Relaxed surfaces of Ti7S8 (Amm2)

Miller indices refer to the conventional cell with roughly a = 3.2 Å, b = 3.2 Å, c = 42.5 Å. A slab's termination, or an adsorbate's site, needn't be the most stable one. Unless it was free, the lattice is the bulk crystal's, which may come from another functional.

A (001) slab (8 S and 7 Ti atoms), relaxed in PBEsol with the first 8 atoms held:
15
Lattice="3.1712 0 0 0 3.2373 0 0 0 34.1849" pbc="T T F"
S 0 1.619 12.903
Ti 1.586 0 13.835
S 0 0 15.702
Ti 1.586 1.619 16.633
S 0 1.619 18.498
Ti 1.586 0 19.431
S 0 0 21.298
Ti 1.586 1.619 22.223
S 0 1.619 7.302
Ti 1.586 0 8.254
S 0 0 10.113
Ti 1.586 1.619 11.036
S 0 1.619 24.093
Ti 1.586 0 25.154
S 0 0 26.848
